Relaxed structures from a DFT study of Al(C2H5)3 adsorbed on Al-terminated RuAl(100) precovered with 15.8 O per nm²

They can include metastable forms and reference structures, such as a clean host or a free molecule. Learned potentials proposed many of the starting structures, and made any amorphous part.

A slab (Al48O17Ru36), relaxed in rev-vdW-DF2 with the first 48 atoms held:
101
Lattice="10.7907 0 0 -4.1503 9.9606 0 0 0 25" pbc="T T F"
Al 0 0 6
Al 4.15 0.83 6
Al 8.3 1.66 6
Al 1.66 2.49 6
Al 5.81 3.32 6
Al -0.83 4.15 6
Al 3.32 4.98 6
Al 7.471 5.81 6
Al 0.83 6.64 6
Al 4.98 7.471 6
Al -1.66 8.3 6
Al 2.49 9.131 6
Ru 2.075 0.415 7.496
Ru 6.225 1.245 7.496
Ru -0.415 2.075 7.496
Ru 3.735 2.905 7.496
Ru 7.886 3.735 7.496
Ru 1.245 4.565 7.496
Ru 5.395 5.395 7.496
Ru -1.245 6.225 7.496
Ru 2.905 7.056 7.496
Ru 7.055 7.886 7.496
Ru 0.415 8.716 7.496
Ru 4.565 9.546 7.496
Al 0 0 8.993
Al 4.15 0.83 8.993
Al 8.3 1.66 8.993
Al 1.66 2.49 8.993
Al 5.81 3.32 8.993
Al -0.83 4.15 8.993
Al 3.32 4.98 8.993
Al 7.471 5.81 8.993
Al 0.83 6.64 8.993
Al 4.98 7.471 8.993
Al -1.66 8.3 8.993
Al 2.49 9.131 8.993
Ru 2.075 0.415 10.489
Ru 6.225 1.245 10.489
Ru -0.415 2.075 10.489
Ru 3.735 2.905 10.489
Ru 7.886 3.735 10.489
Ru 1.245 4.565 10.489
Ru 5.395 5.395 10.489
Ru -1.245 6.225 10.489
Ru 2.905 7.056 10.489
Ru 7.055 7.886 10.489
Ru 0.415 8.716 10.489
Ru 4.565 9.546 10.489
Al 1.524 2.438 11.93
Al 3.329 5.028 11.94
Al 7.41 5.728 11.887
Al 4.998 7.484 11.896
Al -1.649 8.407 11.915
Al 2.472 9.152 11.934
Al 0.065 0.01 12.006
Al 4.208 0.784 11.983
Al 8.296 1.743 12.017
Al -0.813 4.056 12.046
Al 0.88 6.596 11.952
Al 5.77 3.33 12.089
Ru -1.359 6.322 13.295
Ru 7.132 7.768 13.297
Ru 4.594 9.514 13.346
Ru 3.454 2.838 13.371
Ru 5.339 5.522 13.406
Ru 2.948 7.161 13.39
Ru 0.427 8.589 13.383
Ru 6.231 1.238 13.528
Ru -0.413 1.958 13.519
Ru 7.854 3.836 13.49
Ru 1.424 4.442 13.548
Ru 2.264 0.5 13.581
O -0.068 5.55 14.775
O 7.612 0.26 14.944
Al 1.448 6.5 15.327
Al -1.343 7.946 15.333
Al 3.973 4.6 15.404
Al 7.043 6.034 15.405
O 6.659 7.808 15.36
Al 1.904 9.255 15.36
Al 4.754 7.814 15.519
O -2.144 9.513 15.573
Al -3.928 9.594 15.581
O -0.297 1.403 15.682
O 7.597 4.296 15.68
O 5.155 5.976 15.723
O 2.914 7.714 15.711
O 0.442 8.044 15.71
Al 3.848 1.84 15.799
O 2.267 4.962 15.785
O 5.326 0.853 15.888
Al -1.369 4.814 15.883
Al 6.554 2.724 15.977
Al 0.871 2.88 16.032
Al 8.764 0.932 16.211
O -2.077 6.484 16.169
O 4.882 3.319 16.279
O 2.337 2.155 16.562
O 5.271 9.272 16.58
O -0.334 3.838 16.814
O 7.719 1.992 17.019

A slab (Al48O17Ru36), relaxed in rev-vdW-DF2 with the first 48 atoms held:
101
Lattice="10.7907 0 0 -4.1503 9.9606 0 0 0 25" pbc="T T F"
Al 0 0 6
Al 4.15 0.83 6
Al 8.3 1.66 6
Al 1.66 2.49 6
Al 5.81 3.32 6
Al -0.83 4.15 6
Al 3.32 4.98 6
Al 7.471 5.81 6
Al 0.83 6.64 6
Al 4.98 7.471 6
Al -1.66 8.3 6
Al 2.49 9.131 6
Ru 2.075 0.415 7.496
Ru 6.225 1.245 7.496
Ru -0.415 2.075 7.496
Ru 3.735 2.905 7.496
Ru 7.886 3.735 7.496
Ru 1.245 4.565 7.496
Ru 5.395 5.395 7.496
Ru -1.245 6.225 7.496
Ru 2.905 7.056 7.496
Ru 7.055 7.886 7.496
Ru 0.415 8.716 7.496
Ru 4.565 9.546 7.496
Al 0 0 8.993
Al 4.15 0.83 8.993
Al 8.3 1.66 8.993
Al 1.66 2.49 8.993
Al 5.81 3.32 8.993
Al -0.83 4.15 8.993
Al 3.32 4.98 8.993
Al 7.471 5.81 8.993
Al 0.83 6.64 8.993
Al 4.98 7.471 8.993
Al -1.66 8.3 8.993
Al 2.49 9.131 8.993
Ru 2.075 0.415 10.489
Ru 6.225 1.245 10.489
Ru -0.415 2.075 10.489
Ru 3.735 2.905 10.489
Ru 7.886 3.735 10.489
Ru 1.245 4.565 10.489
Ru 5.395 5.395 10.489
Ru -1.245 6.225 10.489
Ru 2.905 7.056 10.489
Ru 7.055 7.886 10.489
Ru 0.415 8.716 10.489
Ru 4.565 9.546 10.489
Al 7.416 5.718 11.855
Al 4.983 7.519 11.915
Al -1.645 8.408 11.867
Al 2.445 9.125 11.919
Al 4.124 0.812 12.031
Al 8.315 1.755 12.001
Al 5.858 3.352 11.954
Al 3.265 4.995 11.977
Al 0.874 6.597 11.96
Al -4.131 9.947 11.97
Al 1.692 2.455 12.083
Al -0.826 4.035 12.059
Ru -1.395 6.343 13.276
Ru 7.195 7.715 13.308
Ru 6.238 1.252 13.434
Ru 3.903 2.98 13.403
Ru 5.33 5.533 13.355
Ru 2.945 7.152 13.414
Ru 0.378 8.601 13.384
Ru 4.492 9.569 13.36
Ru 2.067 0.322 13.541
Ru -0.391 1.901 13.502
Ru 7.795 3.853 13.497
Ru 1.268 4.53 13.568
O -0.228 5.587 14.797
O 7.447 0.3 14.949
Al 3.778 4.814 15.29
Al 1.299 6.575 15.296
O 6.517 7.891 15.292
Al -1.504 7.976 15.363
Al 1.73 9.329 15.411
Al 6.867 6.089 15.467
Al 4.607 7.875 15.542
O 7.394 4.328 15.625
Al -4.026 9.662 15.629
O -0.446 1.452 15.69
Al 3.52 1.655 15.681
O 4.579 3.271 15.738
O 2.082 5.01 15.75
O 2.761 7.774 15.736
O 0.284 8.074 15.7
O -2.239 9.558 15.725
Al 6.311 2.642 15.794
Al -1.567 4.84 15.881
O 5.02 6.047 15.85
O 5.091 0.849 16.032
Al 0.69 2.943 16.041
Al 8.609 0.993 16.204
O -2.256 6.514 16.206
O 2.15 2.217 16.557
O 5.137 9.33 16.586
O -0.528 3.88 16.825
O 7.502 2.058 16.929

A slab (Al49C6H15O17Ru36), relaxed in rev-vdW-DF2 with the first 48 atoms held:
123
Lattice="10.7907 0 0 -4.1503 9.9606 0 0 0 32.5" pbc="T T F"
Al 0 0 6
Al 4.15 0.83 6
Al 8.3 1.66 6
Al 1.66 2.49 6
Al 5.81 3.32 6
Al -0.83 4.15 6
Al 3.32 4.98 6
Al 7.471 5.81 6
Al 0.83 6.64 6
Al 4.98 7.471 6
Al -1.66 8.3 6
Al 2.49 9.131 6
Ru 2.075 0.415 7.496
Ru 6.225 1.245 7.496
Ru -0.415 2.075 7.496
Ru 3.735 2.905 7.496
Ru 7.886 3.735 7.496
Ru 1.245 4.565 7.496
Ru 5.395 5.395 7.496
Ru -1.245 6.225 7.496
Ru 2.905 7.056 7.496
Ru 7.055 7.886 7.496
Ru 0.415 8.716 7.496
Ru 4.565 9.546 7.496
Al 0 0 8.993
Al 4.15 0.83 8.993
Al 8.3 1.66 8.993
Al 1.66 2.49 8.993
Al 5.81 3.32 8.993
Al -0.83 4.15 8.993
Al 3.32 4.98 8.993
Al 7.471 5.81 8.993
Al 0.83 6.64 8.993
Al 4.98 7.471 8.993
Al -1.66 8.3 8.993
Al 2.49 9.131 8.993
Ru 2.075 0.415 10.489
Ru 6.225 1.245 10.489
Ru -0.415 2.075 10.489
Ru 3.735 2.905 10.489
Ru 7.886 3.735 10.489
Ru 1.245 4.565 10.489
Ru 5.395 5.395 10.489
Ru -1.245 6.225 10.489
Ru 2.905 7.056 10.489
Ru 7.055 7.886 10.489
Ru 0.415 8.716 10.489
Ru 4.565 9.546 10.489
Al 7.417 5.767 11.91
Al 4.981 7.509 11.883
Al -1.682 8.334 11.889
Al 2.468 9.158 11.929
Al 0.021 0.023 11.965
Al 4.158 0.829 11.956
Al 8.256 1.72 12.022
Al 5.87 3.35 11.991
Al -0.817 4.058 12.016
Al 3.274 4.982 11.976
Al 0.876 6.585 11.96
Al 1.678 2.475 12.085
Ru -1.339 6.288 13.287
Ru 0.404 8.607 13.338
Ru 2.146 0.332 13.402
Ru 3.898 2.963 13.407
Ru 5.304 5.569 13.38
Ru 2.943 7.155 13.375
Ru 7.051 7.83 13.362
Ru 4.565 9.513 13.383
Ru 6.119 1.232 13.546
Ru -0.462 1.964 13.491
Ru 7.862 3.843 13.477
Ru 1.272 4.52 13.579
O 7.508 0.202 14.943
O -0.211 5.563 14.855
Al -3.756 9.827 15.115
Al 3.821 4.794 15.326
Al 1.312 6.532 15.288
Al -1.43 7.998 15.276
Al 1.799 9.235 15.438
Al 6.913 6.279 15.481
Al 3.4 1.517 15.592
O 7.41 4.47 15.599
O 2.785 7.663 15.633
O 6.475 8.143 15.557
O -1.958 9.702 15.589
O 5.069 0.807 15.651
Al 6.377 2.84 15.688
O 4.588 3.249 15.741
O 2.126 5 15.712
Al 4.603 7.921 15.724
O 0.345 8.053 15.676
O 10.253 1.251 15.836
O 5.063 6.092 15.758
Al -1.57 4.904 15.93
Al 0.542 2.791 16.1
O -2.209 6.617 16.218
Al 8.512 0.888 16.331
O 2.102 2.227 16.493
O -0.616 3.823 16.84
O 7.419 2.088 16.85
O 4.541 9.203 17.017
H 1.843 9.588 17.727
H -3.14 9.559 17.957
H 1.761 7.865 18.249
H 6.236 6.783 18.272
H 4.556 6.229 18.396
C 1.752 8.91 18.606
C 5.305 6.894 18.869
Al 4.72 8.818 18.85
H 0.742 9.107 19.008
C -3.231 9.692 19.049
H 10.047 1.151 19.078
H 1.682 0.479 19.329
C 10.294 0.142 19.466
H -2.937 8.734 19.507
C 2.886 9.192 19.592
H 6.985 0.283 19.924
H 5.921 5.353 20.338
C 5.576 6.399 20.301
H 2.747 8.576 20.499
H 10.228 0.233 20.565
H 6.346 7.01 20.799
H 4.668 6.46 20.922

A slab (Al49C6H15O17Ru36), relaxed in rev-vdW-DF2 with the first 48 atoms held:
123
Lattice="10.7907 0 0 -4.1503 9.9606 0 0 0 32.5" pbc="T T F"
Al 0 0 6
Al 4.15 0.83 6
Al 8.3 1.66 6
Al 1.66 2.49 6
Al 5.81 3.32 6
Al -0.83 4.15 6
Al 3.32 4.98 6
Al 7.471 5.81 6
Al 0.83 6.64 6
Al 4.98 7.471 6
Al -1.66 8.3 6
Al 2.49 9.131 6
Ru 2.075 0.415 7.496
Ru 6.225 1.245 7.496
Ru -0.415 2.075 7.496
Ru 3.735 2.905 7.496
Ru 7.886 3.735 7.496
Ru 1.245 4.565 7.496
Ru 5.395 5.395 7.496
Ru -1.245 6.225 7.496
Ru 2.905 7.056 7.496
Ru 7.055 7.886 7.496
Ru 0.415 8.716 7.496
Ru 4.565 9.546 7.496
Al 0 0 8.993
Al 4.15 0.83 8.993
Al 8.3 1.66 8.993
Al 1.66 2.49 8.993
Al 5.81 3.32 8.993
Al -0.83 4.15 8.993
Al 3.32 4.98 8.993
Al 7.471 5.81 8.993
Al 0.83 6.64 8.993
Al 4.98 7.471 8.993
Al -1.66 8.3 8.993
Al 2.49 9.131 8.993
Ru 2.075 0.415 10.489
Ru 6.225 1.245 10.489
Ru -0.415 2.075 10.489
Ru 3.735 2.905 10.489
Ru 7.886 3.735 10.489
Ru 1.245 4.565 10.489
Ru 5.395 5.395 10.489
Ru -1.245 6.225 10.489
Ru 2.905 7.056 10.489
Ru 7.055 7.886 10.489
Ru 0.415 8.716 10.489
Ru 4.565 9.546 10.489
Al 8.375 1.717 11.906
Al 5.752 3.386 11.94
Al 7.446 5.757 11.919
Al 0.88 6.599 11.944
Al -1.65 8.368 11.876
Al 2.455 9.113 11.922
Al 6.646 9.927 11.923
Al 1.68 2.455 12.039
Al 3.279 4.995 12.011
Al 4.985 7.528 11.952
Al 4.16 0.828 12.082
Al -0.891 4.036 12.086
Ru -1.295 6.319 13.335
Ru 6.424 1.335 13.353
Ru 5.368 5.549 13.378
Ru 2.931 7.128 13.448
Ru 7.199 7.835 13.375
Ru 0.377 8.576 13.368
Ru 4.471 9.604 13.385
Ru 2.025 0.343 13.488
Ru -0.375 1.842 13.501
Ru 3.795 2.959 13.464
Ru 7.65 3.717 13.522
Ru 1.18 4.532 13.489
O -0.077 5.564 14.904
O 7.341 0.318 14.965
Al 3.79 4.889 15.256
Al -1.461 8.135 15.334
O 7.658 4.604 15.382
O 6.574 8.12 15.442
Al 1.656 9.319 15.389
Al 6.995 6.295 15.451
Al 1.428 6.51 15.454
Al 4.641 7.945 15.592
O 10.25 1.234 15.733
Al 3.18 1.433 15.725
O 4.369 3.202 15.65
O 5.14 6.099 15.723
O 2.788 7.802 15.671
O 0.33 8.038 15.692
O -2.075 9.815 15.726
Al 5.913 2.253 15.811
Al 0.407 2.798 15.794
Al -1.479 5.02 15.981
O 4.864 0.759 16.125
Al 8.48 0.966 16.258
O -2.144 6.714 16.291
O 2.391 5.212 16.351
Al -3.961 9.621 16.505
O 1.958 2.461 16.626
O 7.33 2.129 16.816
O -0.63 3.776 16.762
O 4.868 9.3 16.781
Al 2.368 3.937 17.765
H 5.678 4.786 17.825
H 4.572 2.557 18.275
H -1.355 8.785 18.353
C -3.429 9.516 18.402
H 2.659 0.587 18.52
C 4.105 3.489 18.648
H 0.327 5.257 18.713
C 5.186 4.575 18.789
H 6.92 8.57 18.768
C -1.954 9.59 18.811
H 0.149 0.341 18.932
C 1.074 4.555 19.124
H 4.766 5.53 19.146
H -0.338 2.889 19.221
H 5.985 4.284 19.49
H 3.762 3.218 19.667
H 1.679 5.147 19.84
C 0.353 3.429 19.886
H -1.823 9.498 19.902
H 1.064 2.692 20.297
H -0.241 3.806 20.735

A slab (Al49C6H15O17Ru36), relaxed in rev-vdW-DF2 with the first 48 atoms held:
123
Lattice="10.7907 0 0 -4.1503 9.9606 0 0 0 32.5" pbc="T T F"
Al 0 0 6
Al 4.15 0.83 6
Al 8.3 1.66 6
Al 1.66 2.49 6
Al 5.81 3.32 6
Al -0.83 4.15 6
Al 3.32 4.98 6
Al 7.471 5.81 6
Al 0.83 6.64 6
Al 4.98 7.471 6
Al -1.66 8.3 6
Al 2.49 9.131 6
Ru 2.075 0.415 7.496
Ru 6.225 1.245 7.496
Ru -0.415 2.075 7.496
Ru 3.735 2.905 7.496
Ru 7.886 3.735 7.496
Ru 1.245 4.565 7.496
Ru 5.395 5.395 7.496
Ru -1.245 6.225 7.496
Ru 2.905 7.056 7.496
Ru 7.055 7.886 7.496
Ru 0.415 8.716 7.496
Ru 4.565 9.546 7.496
Al 0 0 8.993
Al 4.15 0.83 8.993
Al 8.3 1.66 8.993
Al 1.66 2.49 8.993
Al 5.81 3.32 8.993
Al -0.83 4.15 8.993
Al 3.32 4.98 8.993
Al 7.471 5.81 8.993
Al 0.83 6.64 8.993
Al 4.98 7.471 8.993
Al -1.66 8.3 8.993
Al 2.49 9.131 8.993
Ru 2.075 0.415 10.489
Ru 6.225 1.245 10.489
Ru -0.415 2.075 10.489
Ru 3.735 2.905 10.489
Ru 7.886 3.735 10.489
Ru 1.245 4.565 10.489
Ru 5.395 5.395 10.489
Ru -1.245 6.225 10.489
Ru 2.905 7.056 10.489
Ru 7.055 7.886 10.489
Ru 0.415 8.716 10.489
Ru 4.565 9.546 10.489
Al 4.145 0.811 11.935
Al 1.624 2.566 11.949
Al 0.847 6.657 11.895
Al -1.655 8.279 11.942
Al 8.264 1.682 11.97
Al 5.834 3.401 12.034
Al -0.836 4.111 11.975
Al 3.378 4.871 11.97
Al 7.502 5.782 12.008
Al 5.049 7.5 11.971
Al 2.459 9.095 11.95
Al 6.567 9.928 11.963
Ru 1.997 0.488 13.314
Ru 2.953 6.943 13.297
Ru -0.41 2.001 13.431
Ru 1.258 4.66 13.391
Ru -1.091 6.178 13.417
Ru 7.148 7.925 13.39
Ru 0.366 8.682 13.367
Ru 4.404 9.522 13.424
Ru 6.173 1.226 13.475
Ru 3.735 2.807 13.515
Ru 7.932 3.712 13.468
Ru 5.389 5.524 13.585
O 5.154 2.306 14.923
Al 8.418 1.719 15.146
O 3.895 6.112 15.058
Al -1.569 8.877 15.137
O 7.238 0.355 15.194
Al 7.92 6.107 15.166
Al 1.22 7.045 15.206
O 10.042 1.029 15.44
Al 3.108 4.506 15.431
O 6.353 5.494 15.534
Al 6.052 3.767 15.564
Al -0.186 4.409 15.608
O -2.984 7.844 15.588
Al 4.046 7.843 15.594
O 0.109 8.511 15.647
Al 6.559 9.264 15.63
Al 0.953 1.954 15.708
O 2.648 2.69 15.672
O 1.449 5.296 15.688
O -1.225 5.802 15.726
O 7.716 3.195 15.76
O 1.577 0.26 15.92
Al 1.626 9.584 16.081
O 2.402 7.977 16.306
O 5.3 8.51 16.537
Al 4.036 2.122 16.732
O 0.106 3.12 16.687
O 4.566 3.938 16.701
O 5.023 0.768 17.096
H 2.606 1.412 18.069
H 2.329 5.767 18.107
H 7.269 2.784 18.172
C 3.03 2.291 18.614
Al 4.256 4.104 18.569
H 4.392 7.263 18.622
H 2.119 2.911 18.713
C 3.005 5.575 18.962
C 6.953 2.824 19.227
H 6.502 4.95 19.244
C 3.695 6.886 19.387
H 6.493 1.852 19.459
C 5.993 3.996 19.494
H 2.97 7.693 19.584
H 7.878 2.903 19.821
H 2.325 5.236 19.767
H 4.301 1.017 19.856
C 3.458 1.71 19.98
H 4.283 6.744 20.308
H 2.632 1.167 20.463
H 5.798 4.073 20.58
H 3.781 2.492 20.685

A slab (Al49C6H15O17Ru36), relaxed in rev-vdW-DF2 with the first 48 atoms held:
123
Lattice="10.7907 0 0 -4.1503 9.9606 0 0 0 32.5" pbc="T T F"
Al 0 0 6
Al 4.15 0.83 6
Al 8.3 1.66 6
Al 1.66 2.49 6
Al 5.81 3.32 6
Al -0.83 4.15 6
Al 3.32 4.98 6
Al 7.471 5.81 6
Al 0.83 6.64 6
Al 4.98 7.471 6
Al -1.66 8.3 6
Al 2.49 9.131 6
Ru 2.075 0.415 7.496
Ru 6.225 1.245 7.496
Ru -0.415 2.075 7.496
Ru 3.735 2.905 7.496
Ru 7.886 3.735 7.496
Ru 1.245 4.565 7.496
Ru 5.395 5.395 7.496
Ru -1.245 6.225 7.496
Ru 2.905 7.056 7.496
Ru 7.055 7.886 7.496
Ru 0.415 8.716 7.496
Ru 4.565 9.546 7.496
Al 0 0 8.993
Al 4.15 0.83 8.993
Al 8.3 1.66 8.993
Al 1.66 2.49 8.993
Al 5.81 3.32 8.993
Al -0.83 4.15 8.993
Al 3.32 4.98 8.993
Al 7.471 5.81 8.993
Al 0.83 6.64 8.993
Al 4.98 7.471 8.993
Al -1.66 8.3 8.993
Al 2.49 9.131 8.993
Ru 2.075 0.415 10.489
Ru 6.225 1.245 10.489
Ru -0.415 2.075 10.489
Ru 3.735 2.905 10.489
Ru 7.886 3.735 10.489
Ru 1.245 4.565 10.489
Ru 5.395 5.395 10.489
Ru -1.245 6.225 10.489
Ru 2.905 7.056 10.489
Ru 7.055 7.886 10.489
Ru 0.415 8.716 10.489
Ru 4.565 9.546 10.489
Al 4.953 7.464 11.829
Al 0.054 0.065 11.921
Al 7.424 5.784 11.933
Al -1.699 8.328 11.926
Al 2.476 9.16 11.939
Al 4.136 0.81 11.963
Al 8.257 1.696 12.025
Al 5.875 3.356 11.984
Al -0.808 4.049 12.019
Al 3.27 4.987 11.975
Al 0.888 6.596 11.964
Al 1.67 2.466 12.104
Ru -1.31 6.272 13.283
Ru 6.911 7.909 13.34
Ru 0.423 8.611 13.348
Ru 3.894 2.96 13.381
Ru 5.298 5.573 13.384
Ru 2.969 7.159 13.391
Ru 4.683 9.443 13.354
Ru 2.122 0.312 13.453
Ru 6.106 1.248 13.524
Ru -0.47 1.946 13.502
Ru 7.875 3.828 13.46
Ru 1.269 4.539 13.577
O 7.593 0.187 14.892
O -0.171 5.587 14.874
Al -3.775 9.703 15.244
Al 3.809 4.739 15.294
Al 1.379 6.531 15.322
Al -1.371 7.949 15.281
Al 6.901 6.313 15.425
Al 1.901 9.211 15.363
O 7.413 4.488 15.546
O 5.119 0.759 15.618
Al 3.48 1.542 15.582
Al 6.39 2.876 15.628
O -1.993 9.599 15.622
O 4.58 3.196 15.741
O 5.073 5.978 15.746
O 2.881 7.668 15.736
O 0.408 8.049 15.677
O 10.253 1.209 15.798
O 2.147 4.988 15.774
O 6.303 8.114 15.786
Al -1.565 4.893 15.885
Al 0.563 2.773 15.999
O -2.214 6.604 16.204
Al 8.497 0.941 16.292
O 2.105 2.168 16.439
Al 4.58 7.703 16.472
O 7.406 2.139 16.813
O -0.621 3.77 16.766
O 4.45 9.39 17.208
H 3.876 6.022 17.883
H 1.567 9.568 17.908
H 5.579 6.268 18.244
H -3.197 8.872 18.157
C 4.576 6.704 18.406
H 1.481 7.909 18.565
C 1.522 8.978 18.843
Al 4.479 8.854 18.951
C -3.318 8.671 19.235
H 7.46 7.574 19.35
H 0.548 9.225 19.301
H 10.437 0.465 19.7
H -2.4 9.034 19.727
C 2.724 9.308 19.74
C 6.201 9.325 19.801
H 6.887 0.438 19.927
C 4.243 6.426 19.911
H 4.464 5.375 20.144
H 3.182 6.603 20.128
H 4.839 7.035 20.61
H 2.591 8.849 20.734
H 6.149 9.153 20.891

A slab (Al49C6H15O17Ru36), relaxed in rev-vdW-DF2 with the first 48 atoms held:
123
Lattice="10.7907 0 0 -4.1503 9.9606 0 0 0 32.5" pbc="T T F"
Al 0 0 6
Al 4.15 0.83 6
Al 8.3 1.66 6
Al 1.66 2.49 6
Al 5.81 3.32 6
Al -0.83 4.15 6
Al 3.32 4.98 6
Al 7.471 5.81 6
Al 0.83 6.64 6
Al 4.98 7.471 6
Al -1.66 8.3 6
Al 2.49 9.131 6
Ru 2.075 0.415 7.496
Ru 6.225 1.245 7.496
Ru -0.415 2.075 7.496
Ru 3.735 2.905 7.496
Ru 7.886 3.735 7.496
Ru 1.245 4.565 7.496
Ru 5.395 5.395 7.496
Ru -1.245 6.225 7.496
Ru 2.905 7.056 7.496
Ru 7.055 7.886 7.496
Ru 0.415 8.716 7.496
Ru 4.565 9.546 7.496
Al 0 0 8.993
Al 4.15 0.83 8.993
Al 8.3 1.66 8.993
Al 1.66 2.49 8.993
Al 5.81 3.32 8.993
Al -0.83 4.15 8.993
Al 3.32 4.98 8.993
Al 7.471 5.81 8.993
Al 0.83 6.64 8.993
Al 4.98 7.471 8.993
Al -1.66 8.3 8.993
Al 2.49 9.131 8.993
Ru 2.075 0.415 10.489
Ru 6.225 1.245 10.489
Ru -0.415 2.075 10.489
Ru 3.735 2.905 10.489
Ru 7.886 3.735 10.489
Ru 1.245 4.565 10.489
Ru 5.395 5.395 10.489
Ru -1.245 6.225 10.489
Ru 2.905 7.056 10.489
Ru 7.055 7.886 10.489
Ru 0.415 8.716 10.489
Ru 4.565 9.546 10.489
Al 7.417 5.766 11.908
Al 4.982 7.51 11.884
Al -1.682 8.336 11.888
Al 2.468 9.158 11.929
Al 0.021 0.021 11.967
Al 4.159 0.829 11.956
Al 8.256 1.721 12.022
Al 5.87 3.35 11.991
Al -0.818 4.058 12.017
Al 3.275 4.982 11.977
Al 0.875 6.585 11.96
Al 1.679 2.475 12.085
Ru -1.342 6.29 13.287
Ru 0.404 8.607 13.338
Ru 2.147 0.333 13.402
Ru 3.899 2.963 13.407
Ru 5.306 5.57 13.38
Ru 2.943 7.154 13.373
Ru 7.056 7.826 13.363
Ru 4.563 9.515 13.384
Ru 6.121 1.232 13.546
Ru -0.461 1.964 13.491
Ru 7.861 3.845 13.478
Ru 1.272 4.52 13.579
O 7.508 0.204 14.944
O -0.212 5.563 14.852
Al -3.757 9.828 15.112
Al 3.821 4.794 15.324
Al 1.311 6.533 15.287
Al -1.431 8 15.277
Al 1.798 9.236 15.436
Al 6.912 6.279 15.49
Al 3.401 1.518 15.593
O 7.409 4.47 15.602
O 2.784 7.664 15.629
O 6.477 8.143 15.553
O -1.959 9.704 15.589
O 5.069 0.807 15.659
Al 6.377 2.838 15.69
O 4.589 3.25 15.74
O 2.126 5.002 15.71
Al 4.602 7.924 15.714
O 0.344 8.053 15.675
O 10.254 1.251 15.836
O 5.061 6.094 15.76
Al -1.57 4.904 15.929
Al 0.542 2.791 16.1
O -2.207 6.617 16.219
Al 8.514 0.886 16.334
O 2.103 2.23 16.492
O -0.614 3.824 16.839
O 7.421 2.088 16.853
O 4.543 9.199 17.014
H 1.851 9.554 17.752
H -3.129 9.666 17.963
H 6.351 6.869 18.232
H 1.794 7.818 18.227
H 4.705 6.226 18.405
C 1.773 8.851 18.613
Al 4.752 8.821 18.846
C 5.433 6.929 18.857
H 9.984 1.205 19.044
H 0.763 9.023 19.027
C -3.238 9.814 19.052
H 1.642 0.637 19.326
C 10.268 0.212 19.449
H -2.909 8.877 19.529
C 2.909 9.117 19.604
H 6.987 0.192 19.979
H 6.177 5.421 20.301
C 5.774 6.447 20.279
H 10.187 0.318 20.546
H 2.787 8.462 20.485
H 6.524 7.098 20.755
H 4.883 6.457 20.927

A slab (Al49C6H15O17Ru36), relaxed in rev-vdW-DF2 with the first 48 atoms held:
123
Lattice="10.7907 0 0 -4.1503 9.9606 0 0 0 32.5" pbc="T T F"
Al 0 0 6
Al 4.15 0.83 6
Al 8.3 1.66 6
Al 1.66 2.49 6
Al 5.81 3.32 6
Al -0.83 4.15 6
Al 3.32 4.98 6
Al 7.471 5.81 6
Al 0.83 6.64 6
Al 4.98 7.471 6
Al -1.66 8.3 6
Al 2.49 9.131 6
Ru 2.075 0.415 7.496
Ru 6.225 1.245 7.496
Ru -0.415 2.075 7.496
Ru 3.735 2.905 7.496
Ru 7.886 3.735 7.496
Ru 1.245 4.565 7.496
Ru 5.395 5.395 7.496
Ru -1.245 6.225 7.496
Ru 2.905 7.056 7.496
Ru 7.055 7.886 7.496
Ru 0.415 8.716 7.496
Ru 4.565 9.546 7.496
Al 0 0 8.993
Al 4.15 0.83 8.993
Al 8.3 1.66 8.993
Al 1.66 2.49 8.993
Al 5.81 3.32 8.993
Al -0.83 4.15 8.993
Al 3.32 4.98 8.993
Al 7.471 5.81 8.993
Al 0.83 6.64 8.993
Al 4.98 7.471 8.993
Al -1.66 8.3 8.993
Al 2.49 9.131 8.993
Ru 2.075 0.415 10.489
Ru 6.225 1.245 10.489
Ru -0.415 2.075 10.489
Ru 3.735 2.905 10.489
Ru 7.886 3.735 10.489
Ru 1.245 4.565 10.489
Ru 5.395 5.395 10.489
Ru -1.245 6.225 10.489
Ru 2.905 7.056 10.489
Ru 7.055 7.886 10.489
Ru 0.415 8.716 10.489
Ru 4.565 9.546 10.489
Al 1.738 2.497 11.912
Al -0.826 4.122 11.943
Al 7.43 5.821 11.902
Al 0.848 6.622 11.946
Al 4.988 7.455 11.949
Al 2.476 9.153 11.923
Al 6.636 9.898 11.893
Al 8.312 1.686 11.961
Al 5.76 3.291 11.985
Al 3.331 5.04 11.99
Al -1.674 8.367 11.969
Al 4.136 0.82 12.084
Ru -1.319 6.235 13.341
Ru 4.623 9.56 13.319
Ru 6.326 1.212 13.427
Ru -0.218 1.992 13.419
Ru 7.788 3.828 13.411
Ru 1.283 4.51 13.43
Ru 5.414 5.42 13.414
Ru 2.894 7.191 13.408
Ru 7.087 7.839 13.417
Ru 0.398 8.613 13.389
Ru 1.849 0.473 13.534
Ru 3.701 2.991 13.47
O 9.246 2.987 14.793
O -0.026 5.369 14.832
Al -1.528 8.028 15.232
Al 6.094 2.943 15.258
Al 4.556 7.721 15.294
Al 8.724 1.334 15.386
Al 3.604 4.752 15.412
Al 1.349 6.556 15.424
O 4.793 9.509 15.486
Al 6.725 9.684 15.511
Al 6.885 6.067 15.584
O 0.247 8.016 15.563
O 2.717 7.964 15.632
Al 1.54 9.512 15.567
O 6.942 1.369 15.668
O 4.338 3.098 15.713
Al -1.478 4.614 15.732
O 4.99 5.925 15.711
O 6.497 7.859 15.687
O -2.2 9.691 15.688
O 7.269 4.277 15.757
O -2.116 6.392 15.917
Al 3.241 1.449 16.064
O 2.221 5.297 16.264
O -0.484 1.233 16.421
O 4.593 0.499 16.523
O 2.049 2.303 16.964
Al 0.398 2.586 17.148
O -0.726 3.96 17.239
H 0.846 6.762 17.869
H 7.473 6.101 18.077
H 6.881 4.435 18.302
H -0.651 7.621 18.316
H -0.143 1.416 18.736
C 0.246 7.125 18.723
C 7.518 5.218 18.752
Al -1.377 4.578 18.964
H 0.946 2.827 19.244
H 0.85 7.911 19.208
C 0.114 2.143 19.543
C -0.099 5.948 19.643
H 8.792 2.198 20.014
C -1.138 2.887 20.021
H 0.84 5.459 19.966
C 6.93 5.628 20.117
H 5.882 5.966 20.052
H 0.611 1.48 20.273
H -0.545 6.337 20.58
H 7.508 6.446 20.576
H 6.949 4.785 20.826
H -0.994 3.179 21.076
